Relaxed crystal structures

NaNb4C3S2 (P-3m1), relaxed in r2SCAN:
{"group": "P-3m1", "cell": {"a": 3.218, "c": 15.086}, "sites": [["C", "1a", 0, 0, 0], ["Nb", "2d", "1/3", "2/3", 0.0861], ["C", "2d", "2/3", "1/3", 0.1706], ["Nb", "2c", 0, 0, 0.2533], ["S", "2d", "2/3", "1/3", 0.3646], ["Na", "1b", 0, 0, 0.5]]}

NaNb8C6S4 (P2/m), relaxed in r2SCAN:
{"group": "P2/m", "cell": {"a": 5.547, "b": 3.211, "c": 15.217, "beta": 89.83}, "sites": [["C", "1a", 0, 0, 0], ["C", "1e", 0.5, 0.5, 0], ["Nb", "2m", 0.3325, 0, 0.087], ["Nb", "2n", 0.8326, 0.5, 0.0865], ["C", "2m", 0.6654, 0, 0.1684], ["C", "2n", 0.1653, 0.5, 0.1686], ["Nb", "2m", -0.0033, 0, 0.2507], ["Nb", "2n", 0.4993, 0.5, 0.2511], ["S", "2m", 0.6623, 0, 0.3603], ["S", "2n", 0.1645, 0.5, 0.36], ["Na", "1c", 0, 0, 0.5]]}

LiNb12C9S6 (P-31m), relaxed in r2SCAN:
{"group": "P-31m", "cell": {"a": 5.55, "c": 14.518}, "sites": [["C", "1a", 0, 0, 0], ["C", "2c", "1/3", "2/3", 0], ["Nb", "6k", 0.3332, 0, 0.0915], ["C", "6k", 0.6665, 0, 0.1763], ["Nb", "2e", 0, 0, 0.2627], ["Nb", "4h", "1/3", "2/3", 0.263], ["S", "6k", 0.6654, 0, 0.3772], ["Li", "1b", 0, 0, 0.5]]}

NaNb12C9S6 (P-31m), relaxed in r2SCAN:
{"group": "P-31m", "cell": {"a": 5.551, "c": 15.318}, "sites": [["C", "1a", 0, 0, 0], ["C", "2c", "1/3", "2/3", 0], ["Nb", "6k", 0.3333, 0, 0.0867], ["C", "6k", 0.6666, 0, 0.167], ["Nb", "2e", 0, 0, 0.249], ["Nb", "4h", "1/3", "2/3", 0.2491], ["S", "6k", 0.6652, 0, 0.3573], ["Na", "1b", 0, 0, 0.5]]}

LiNb12C9O6 (P-31m), relaxed in r2SCAN:
{"group": "P-31m", "cell": {"a": 5.354, "c": 13.331}, "sites": [["C", "1a", 0, 0, 0], ["C", "2c", "1/3", "2/3", 0], ["Nb", "6k", 0.3337, 0, 0.1015], ["C", "6k", 0.6646, 0, 0.1962], ["Nb", "2e", 0, 0, 0.2904], ["Nb", "4h", "1/3", "2/3", 0.2958], ["O", "6k", 0.6791, 0, 0.384], ["Li", "1b", 0, 0, 0.5]]}

LiNb12C9O6 (C2/m), relaxed in r2SCAN:
{"group": "C2/m", "cell": {"a": 5.361, "b": 9.285, "c": 13.151, "beta": 97.81}, "sites": [["C", "2a", 0, 0, 0], ["C", "4g", 0, 0.3332, 0], ["Nb", "4i", 0.3684, 0, 0.1048], ["Nb", "8j", 0.3676, 0.3334, 0.1033], ["C", "4i", 0.7329, 0, 0.2006], ["C", "8j", 0.7338, 0.3337, 0.2006], ["Nb", "4i", 0.0982, 0, 0.3006], ["Nb", "8j", 0.1012, 0.3322, 0.3006], ["O", "4i", 0.7828, 0, 0.3924], ["O", "8j", 0.8048, 0.3406, 0.3924], ["Li", "2d", 0, 0.5, 0.5]]}

LiTa6Nb12C15S6 (P-31m), relaxed in r2SCAN:
{"group": "P-31m", "cell": {"a": 5.517, "c": 19.734}, "sites": [["C", "1a", 0, 0, 0], ["C", "2c", "1/3", "2/3", 0], ["Ta", "6k", 0.333, 0, 0.0633], ["C", "6k", 0.6666, 0, 0.1298], ["Nb", "2e", 0, 0, 0.1973], ["Nb", "4h", "1/3", "2/3", 0.197], ["C", "6k", 0.3332, 0, 0.2602], ["Nb", "6k", 0.6663, 0, 0.3241], ["S", "6k", 0.3336, 0, 0.4087], ["Li", "1b", 0, 0, 0.5]]}

LiTi6Nb12C15S6 (P-31m), relaxed in r2SCAN:
{"group": "P-31m", "cell": {"a": 5.48, "c": 19.555}, "sites": [["C", "1a", 0, 0, 0], ["C", "2c", "1/3", "2/3", 0], ["Ti", "6k", 0.3333, 0, 0.0627], ["C", "6k", 0.6666, 0, 0.126], ["Nb", "2e", 0, 0, 0.1931], ["Nb", "4h", "1/3", "2/3", 0.193], ["C", "6k", 0.3331, 0, 0.2581], ["Nb", "6k", 0.6663, 0, 0.3219], ["S", "6k", 0.3338, 0, 0.4077], ["Li", "1b", 0, 0, 0.5]]}

LiTi2Ta6Nb10C15S6 (P-31m), relaxed in r2SCAN:
{"group": "P-31m", "cell": {"a": 5.499, "c": 19.689}, "sites": [["C", "1a", 0, 0, 0], ["C", "2c", "1/3", "2/3", 0], ["Ta", "6k", 0.3253, 0, 0.0642], ["C", "6k", 0.6688, 0, 0.13], ["Ti", "2e", 0, 0, 0.1989], ["Nb", "4h", "1/3", "2/3", 0.197], ["C", "6k", 0.329, 0, 0.2593], ["Nb", "6k", 0.6657, 0, 0.3238], ["S", "6k", 0.3338, 0, 0.4086], ["Li", "1b", 0, 0, 0.5]]}

LiTi2Ta6Nb10C15S6 (P31m), relaxed in r2SCAN:
{"group": "P31m", "cell": {"a": 5.48, "c": 19.758}, "sites": [["Li", "1a", 0, 0, 0.001], ["S", "3c", 0.3352, 0, 0.0895], ["Nb", "1a", 0, 0, 0.174], ["Nb", "2b", "1/3", "2/3", 0.1738], ["C", "3c", 0.3334, 0, 0.2392], ["Nb", "3c", 0.6667, 0, 0.3028], ["C", "1a", 0, 0, 0.3691], ["C", "2b", "1/3", "2/3", 0.3691], ["Ta", "3c", 0.3333, 0, 0.4374], ["C", "1a", 0, 0, 0.505], ["C", "2b", "1/3", "2/3", 0.5047], ["Ta", "3c", 0.6656, 0, 0.567], ["C", "3c", 0.336, 0, 0.632], ["Nb", "1a", 0, 0, 0.7002], ["Ti", "2b", "1/3", "2/3", 0.6988], ["C", "3c", 0.6625, 0, 0.7597], ["Nb", "3c", 0.3351, 0, 0.8241], ["S", "3c", 0.6667, 0, 0.9086]]}

LiTa6Nb12C15S6 (P31m), relaxed in r2SCAN:
{"group": "P31m", "cell": {"a": 5.501, "c": 19.784}, "sites": [["Li", "1a", 0, 0, 0.0041], ["S", "3c", 0.3353, 0, 0.0905], ["Nb", "1a", 0, 0, 0.1748], ["Nb", "2b", "1/3", "2/3", 0.1747], ["C", "3c", 0.3334, 0, 0.2395], ["Nb", "3c", 0.6668, 0, 0.3024], ["C", "1a", 0, 0, 0.3691], ["C", "2b", "1/3", "2/3", 0.3691], ["Ta", "3c", 0.3334, 0, 0.4373], ["C", "1a", 0, 0, 0.504], ["C", "2b", "1/3", "2/3", 0.504], ["Ta", "3c", 0.6667, 0, 0.5644], ["C", "3c", 0.3335, 0, 0.6312], ["Nb", "1a", 0, 0, 0.6993], ["Nb", "2b", "1/3", "2/3", 0.6993], ["C", "3c", 0.6669, 0, 0.762], ["Nb", "3c", 0.3337, 0, 0.8255], ["S", "3c", 0.6666, 0, 0.91]]}

LiTi2Ta6Nb10C15S6 (C2/m), relaxed in r2SCAN:
{"group": "C2/m", "cell": {"a": 5.497, "b": 9.521, "c": 19.704, "beta": 89.99}, "sites": [["C", "2a", 0, 0, 0], ["C", "4g", 0, 0.3359, 0], ["Ta", "4i", 0.3261, 0, 0.0649], ["Nb", "8j", 0.336, 0.3372, 0.0635], ["C", "4i", 0.6643, 0, 0.1312], ["C", "8j", 0.6676, 0.3348, 0.1312], ["Ti", "4i", -0.0004, 0, 0.1988], ["Ta", "8j", 0.0003, 0.333, 0.1971], ["C", "4i", 0.3312, 0, 0.2588], ["C", "8j", 0.3348, 0.3346, 0.2586], ["Nb", "4i", 0.6668, 0, 0.3241], ["Nb", "8j", 0.6672, 0.3334, 0.3242], ["S", "4i", 0.3343, 0, 0.4086], ["S", "8j", 0.3334, 0.333, 0.4086], ["Li", "2c", 0, 0, 0.5]]}

LiTa6Nb12C15S6 (P-31m), relaxed in r2SCAN:
{"group": "P-31m", "cell": {"a": 5.472, "c": 19.975}, "sites": [["C", "1a", 0, 0, 0], ["C", "2c", "1/3", "2/3", 0], ["Nb", "6k", 0.3334, 0, 0.065], ["C", "2e", 0, 0, 0.135], ["C", "4h", "1/3", "2/3", 0.135], ["Ta", "6k", 0.6668, 0, 0.1994], ["C", "6k", 0.3334, 0, 0.2614], ["Nb", "2e", 0, 0, 0.3266], ["Nb", "4h", "1/3", "2/3", 0.3269], ["S", "6k", 0.3347, 0, 0.4101], ["Li", "1b", 0, 0, 0.5]]}
